Relaxed point defects in Y2SiO5 (C2/c)

Each is one defect in a periodic cell, named by the atoms that it adds and removes. Nearby atoms may have rearranged, and its site needn't be the most stable one. Unless it was free, the lattice is the bulk crystal's, which may come from another functional.

Si in place of one O atom (O59Si13Y24, charge -1, atomic moments summing to 0.5 μB), loosely relaxed in r2SCAN:
96
Lattice="-5.5571 0 8.8217 -7.2155 10.1085 -0.0011 -7.2155 -10.1085 -0.0011" pbc="T T T"
Y -7.998 -8.485 0.288
Y -7.985 -1.675 0.302
Y -8.009 5.043 0.27
O -3.1 -2.971 0.478
O -10.497 0.433 0.613
O -3.285 3.814 0.58
Si -5.729 -6.894 0.807
O -8.091 -3.948 0.866
O -8.087 2.786 0.933
O -8.029 9.463 0.945
O -6.73 6.688 1.223
O -6.765 0.004 1.257
Y -10.198 -4.212 1.446
O -5.281 -4.129 1.453
Y -2.934 -0.897 1.505
O -5.307 2.371 1.546
Y -10.27 2.498 1.541
O -9.95 -1.968 1.571
O -12.471 -1.023 1.622
O -2.769 1.409 1.582
Si -3.742 2.728 1.706
O -10 4.798 1.659
Si -10.907 6.168 1.651
Si -10.903 -0.644 1.757
Si -6.338 -0.599 2.711
Si -6.332 6.144 2.706
O -7.269 -1.953 2.818
O -11.982 -4.345 2.856
Y -7.013 -4.262 2.893
O -4.762 -0.914 2.868
O -14.6 1.469 2.874
Si -13.441 2.654 2.869
O -7.309 4.835 2.887
Y -14.255 -0.754 2.997
Y -7.089 2.558 2.957
O -10.493 6.838 3.087
O -10.587 -6.781 3.174
O -10.421 -0.089 3.214
O -12.008 2.06 3.344
O -9.158 -4.061 3.476
O -9.176 9.478 3.534
O -9.19 2.713 3.552
O -13.961 -2.849 3.822
O -6.827 0.456 3.856
O -13.965 3.812 3.917
Y -9.318 -8.448 4.115
Y -9.223 -1.786 4.108
Y -9.333 5.041 4.08
Y -10.727 -5.031 4.701
Y -10.738 8.498 4.723
O -5.962 -3.825 4.901
Y -10.629 1.66 4.87
O -13.211 -0.404 5.01
O -6.074 2.904 4.973
O -10.852 -9.435 5.342
O -10.805 -2.783 5.291
O -10.799 4.009 5.356
O -9.423 -6.67 5.583
O -9.521 6.793 5.625
Y -12.934 -2.476 5.802
O -9.518 -0.144 5.782
Y -5.772 0.811 5.847
Y -12.911 4.216 5.849
O -12.783 -4.792 5.938
O -5.51 -1.421 5.904
O -15.299 0.943 5.92
O -8.112 4.405 5.878
O -7.995 -2.448 5.951
Si -13.783 -6.111 6.065
Si -6.416 -2.78 6.066
O -12.756 1.958 6.145
Si -13.735 0.639 6.154
Si -8.963 -6.083 7.038
Si -16.3 -2.758 7.094
O -14.694 4.67 7.118
O -10.072 -4.858 7.22
O -14.723 -2.419 7.222
Si -9.103 0.534 7.208
Y -9.776 -2.559 7.347
O -17.253 -1.426 7.265
O -7.542 0.929 7.283
O -10.062 1.872 7.286
Y -17.051 0.874 7.422
Y -9.821 4.174 7.389
O -13.156 6.791 7.529
O -13.524 -6.648 7.57
O -13.405 0.036 7.629
O -11.946 -2.584 7.841
O -12.012 -9.527 7.872
O -11.953 4.035 7.948
O -16.137 2.804 8.081
O -16.727 -3.847 8.232
Y -12.237 -4.807 8.276
O -9.518 -0.521 8.364
Y -12.145 1.758 8.533
Y -12.033 8.465 8.543

Si in place of one O atom (O59Si13Y24, charge -3, atomic moments summing to 0.5 μB), loosely relaxed in r2SCAN:
96
Lattice="-5.5571 0 8.8217 -7.2155 10.1085 -0.0011 -7.2155 -10.1085 -0.0011" pbc="T T T"
Y -8.022 5.062 0.224
Y -7.964 -8.499 0.319
Y -7.933 -1.699 0.303
O -2.914 -2.966 0.371
O -3.285 3.808 0.622
O -10.542 0.501 0.678
O -8.052 -3.945 0.819
Si -5.824 -6.798 0.898
O -8.128 2.81 0.932
O -7.997 9.425 0.984
O -6.7 6.647 1.195
O -5.212 -3.736 1.271
O -6.752 0.012 1.263
Y -10.135 -4.213 1.442
O -9.919 -1.951 1.522
Y -2.891 -0.939 1.546
O -12.445 -1.053 1.635
O -2.786 1.393 1.595
O -5.327 2.385 1.579
Y -10.416 2.626 1.568
O -9.947 4.879 1.569
Si -10.847 6.257 1.575
Si -3.752 2.709 1.735
Si -10.883 -0.639 1.777
Si -6.335 -0.598 2.718
Si -6.327 6.115 2.689
O -11.967 -4.363 2.833
Y -6.813 -4.379 2.796
O -7.224 -1.978 2.793
O -4.751 -0.834 2.908
O -14.646 1.427 2.863
Si -13.479 2.627 2.89
Y -7.166 2.56 2.947
O -7.326 4.832 2.896
O -10.347 7.03 2.949
Y -14.221 -0.733 3.013
O -10.592 -6.803 3.204
O -10.409 -0.172 3.265
O -9.093 -4.087 3.448
O -12.101 1.917 3.408
O -9.264 2.705 3.539
O -9.138 9.522 3.585
O -13.931 -2.846 3.781
O -6.894 0.433 3.86
O -14.131 3.68 3.998
Y -9.481 5.033 4.047
Y -9.281 -8.422 4.148
Y -9.157 -1.845 4.103
Y -10.687 -5.025 4.676
Y -10.716 8.556 4.726
O -6.001 -3.836 4.884
Y -10.651 1.61 4.89
O -6.138 2.873 4.958
O -13.258 -0.425 5.074
O -10.782 -2.806 5.259
O -10.861 -9.405 5.37
O -10.752 3.876 5.465
O -9.48 -6.684 5.621
O -9.594 6.796 5.624
Y -12.928 -2.515 5.763
O -5.517 -1.425 5.84
O -9.558 -0.194 5.846
Y -5.796 0.803 5.841
Y -12.876 4.193 5.766
O -12.769 -4.825 5.886
O -8.134 4.434 5.857
Si -13.814 -6.112 6.039
Si -6.409 -2.784 6.047
O -7.988 -2.44 5.981
O -15.322 0.966 5.989
Si -13.765 0.633 6.212
O -12.761 1.931 6.187
Si -8.958 -6.067 7.038
Si -16.309 -2.762 7.083
O -14.674 4.648 7.063
O -10.046 -4.825 7.203
O -14.726 -2.436 7.175
O -17.239 -1.415 7.283
Si -9.113 0.51 7.254
O -7.554 0.909 7.277
O -10.072 1.84 7.346
Y -9.774 -2.542 7.373
Y -9.8 4.146 7.417
O -13.551 -6.641 7.544
Y -17.107 0.926 7.482
O -13.1 6.793 7.492
O -13.448 0.052 7.695
O -11.961 -2.563 7.762
O -12.05 -9.596 7.857
O -11.947 4.035 7.946
O -16.168 2.848 8.108
Y -12.201 -4.808 8.234
O -16.709 -3.85 8.232
O -9.506 -0.538 8.425
Y -12.177 1.792 8.551
Y -12.013 8.442 8.565

Si in place of one Y atom (O60Si13Y23, charge +1), loosely relaxed in r2SCAN:
96
Lattice="-5.5571 0 8.8217 -7.2155 10.1085 -0.0011 -7.2155 -10.1085 -0.0011" pbc="T T T"
O -10.737 0.438 0.208
Y -7.837 -8.507 0.298
Y -7.823 -1.757 0.339
Y -7.989 4.991 0.34
O -3.232 -2.924 0.592
O -3.3 3.935 0.578
O -8.051 -4.018 0.919
O -8.073 2.661 0.922
O -7.986 9.467 0.87
O -6.69 -6.781 1.231
O -6.733 6.708 1.248
O -6.643 0.005 1.292
Y -10.205 -4.096 1.404
O -9.894 -1.843 1.444
Y -2.946 -0.786 1.381
O -2.685 1.477 1.408
Y -10.197 2.44 1.398
Si -10.922 -0.57 1.512
O -5.243 2.39 1.539
O -10.027 4.728 1.537
O -5.29 -4.327 1.565
O -12.456 -1.054 1.611
Si -3.673 2.772 1.666
Si -10.929 6.099 1.713
Si -13.523 2.772 2.717
Si -6.318 6.114 2.708
O -11.969 -4.392 2.838
Si -6.248 -0.596 2.751
O -10.365 0.207 2.846
O -7.311 4.801 2.826
O -7.251 -1.901 2.859
O -4.68 -0.979 2.884
O -14.494 1.448 2.872
O -11.961 2.399 2.851
Y -7.058 -4.185 2.981
Y -14.274 -0.841 2.975
Y -7.047 2.516 2.952
O -10.499 -6.856 3.177
O -10.492 6.667 3.187
O -9.212 -3.937 3.456
O -9.195 2.756 3.495
O -9.21 9.543 3.515
O -13.951 3.855 3.847
O -13.941 -2.915 3.858
O -6.634 0.474 3.917
Y -9.276 -1.653 4.074
Y -9.284 4.983 4.129
Y -9.217 -8.422 4.204
Y -10.715 -5.005 4.658
Y -10.747 1.8 4.698
Y -10.676 8.43 4.7
O -6.023 2.919 4.947
O -6.023 -3.814 4.982
O -13.531 -0.452 5.079
O -10.806 -2.692 5.311
O -10.875 4.01 5.349
O -9.27 -6.571 5.452
O -9.469 0.11 5.549
O -10.62 -9.297 5.729
O -9.464 6.83 5.683
Y -12.948 -2.537 5.885
O -8.014 -2.318 5.915
Y -5.644 0.893 5.912
Y -13.035 4.201 5.913
O -12.716 -4.813 6.001
O -5.422 -1.424 6.029
O -8.042 4.352 5.994
Si -13.686 -6.137 6.107
Si -6.454 -2.722 6.112
O -12.923 1.92 6.055
Si -13.867 0.581 6.303
O -15.483 0.866 6.4
Si -9.106 -6.308 7.038
Si -16.273 -2.634 7.131
Si -9.045 0.61 7.057
O -17.155 -1.213 7.188
O -7.452 0.925 7.238
O -10.012 1.942 7.24
O -10.072 -4.993 7.307
O -14.694 -2.412 7.334
Y -9.762 -2.652 7.371
Si -17.124 0.704 7.385
O -14.79 4.174 7.412
Y -9.858 4.261 7.398
O -13.247 -6.801 7.54
O -13.335 6.752 7.58
O -13.241 -0.032 7.671
O -11.888 -2.782 7.91
O -16.882 2.48 7.862
O -11.974 4.015 7.939
O -18.805 0.611 7.995
O -9.488 -0.517 8.156
O -16.899 -3.642 8.262
Y -12.076 -5.036 8.524
Y -12.031 1.722 8.527
Y -11.962 8.392 8.535
